Relaxed structures: Au(001) on CaF2(111) (fluorite structure)

The metal film is strained to fit the substrate, and the learned potential PET-MAD placed it. DFT then relaxed the substrate's upper half and the film's two nearest planes, with the rest of the film rigid.

The substrate's slab alone (24 Ca and 48 F atoms), relaxed in r2SCAN+rVV10:
72
Lattice="5.7447 3.3167 0 -7.6596 13.2668 0 0 0 27.7579" pbc="T T F"
F 0.005 2.212 5.5
F -1.91 5.528 5.5
F 1.919 5.528 5.5
F -3.825 8.845 5.5
F 0.005 8.845 5.5
F -5.74 12.162 5.5
F -1.91 12.162 5.5
F -3.825 15.479 5.5
Ca 0.001 4.42 6.313
Ca 3.831 4.42 6.313
Ca -1.914 7.737 6.313
Ca 1.916 7.737 6.313
Ca -3.829 11.054 6.313
Ca 0.001 11.054 6.313
Ca -5.743 14.371 6.313
Ca -1.914 14.371 6.313
F 0.002 0 7.116
F -1.913 3.316 7.116
F 1.917 3.316 7.116
F -3.827 6.633 7.116
F 0.002 6.633 7.116
F -5.742 9.95 7.116
F -1.912 9.95 7.116
F -3.827 13.266 7.116
F 1.915 1.105 8.659
F 0.001 4.422 8.659
F 3.83 4.422 8.659
F -1.914 7.739 8.659
F 1.915 7.739 8.659
F -3.829 11.056 8.659
F 0.001 11.056 8.659
F -1.914 14.372 8.659
Ca 0 0 9.454
Ca -1.915 3.317 9.454
Ca 1.915 3.317 9.454
Ca -3.83 6.633 9.454
Ca 0 6.633 9.454
Ca -5.745 9.95 9.454
Ca -1.915 9.95 9.454
Ca -3.83 13.267 9.454
F 0 2.211 10.252
F 3.83 2.211 10.252
F -1.915 5.528 10.252
F 1.915 5.528 10.252
F -3.83 8.845 10.252
F 0 8.845 10.252
F -5.745 12.161 10.252
F -1.915 12.161 10.252
F 1.913 3.314 11.797
F 5.743 3.314 11.797
F -0.002 6.631 11.797
F 3.828 6.631 11.797
F -1.917 9.947 11.797
F 1.913 9.947 11.797
F -3.832 13.264 11.797
F -0.002 13.264 11.797
Ca -0.005 2.21 12.597
Ca 3.825 2.21 12.597
Ca -1.919 5.526 12.597
Ca 1.91 5.526 12.597
Ca -3.834 8.843 12.597
Ca -0.005 8.843 12.597
Ca -5.749 12.16 12.597
Ca -1.919 12.16 12.597
F 1.911 1.103 13.413
F -0.004 4.42 13.413
F 3.826 4.42 13.413
F -1.919 7.736 13.413
F 1.911 7.736 13.413
F -3.834 11.053 13.413
F -0.004 11.053 13.413
F -1.919 14.37 13.413

The strained film alone (48 Au atoms), relaxed in r2SCAN+rVV10:
48
Lattice="5.7447 3.3167 0 -7.6596 13.2668 0 0 0 27.7579" pbc="T T F"
Au -0.614 2.18 15.773
Au 3.376 3.009 15.773
Au 1.142 4.668 15.773
Au -1.092 6.326 15.773
Au 2.897 7.155 15.773
Au -3.326 7.984 15.773
Au 0.663 8.813 15.773
Au -5.56 9.643 15.773
Au -1.571 10.472 15.773
Au -3.805 12.13 15.773
Au -6.039 13.789 15.773
Au -2.05 14.618 15.773
Au 1.382 2.596 17.774
Au 5.372 3.425 17.774
Au -0.852 4.254 17.774
Au 3.138 5.084 17.774
Au -3.086 5.913 17.774
Au 0.904 6.742 17.774
Au -1.33 8.4 17.774
Au -3.564 10.059 17.774
Au 0.425 10.888 17.774
Au -5.799 11.717 17.774
Au -1.809 12.546 17.774
Au -4.043 14.204 17.774
Au -0.609 2.185 19.796
Au 3.381 3.015 19.796
Au 1.147 4.673 19.796
Au -1.087 6.331 19.796
Au 2.902 7.16 19.796
Au -3.321 7.99 19.796
Au 0.668 8.819 19.796
Au -5.555 9.648 19.796
Au -1.566 10.477 19.796
Au -3.8 12.136 19.796
Au -6.034 13.794 19.796
Au -2.045 14.623 19.796
Au 1.386 2.6 21.846
Au 5.376 3.429 21.846
Au -0.848 4.258 21.846
Au 3.142 5.088 21.846
Au -3.082 5.917 21.846
Au 0.907 6.746 21.846
Au -1.326 8.404 21.846
Au -3.561 10.063 21.846
Au 0.429 10.892 21.846
Au -5.795 11.721 21.846
Au -1.805 12.55 21.846
Au -4.039 14.209 21.846
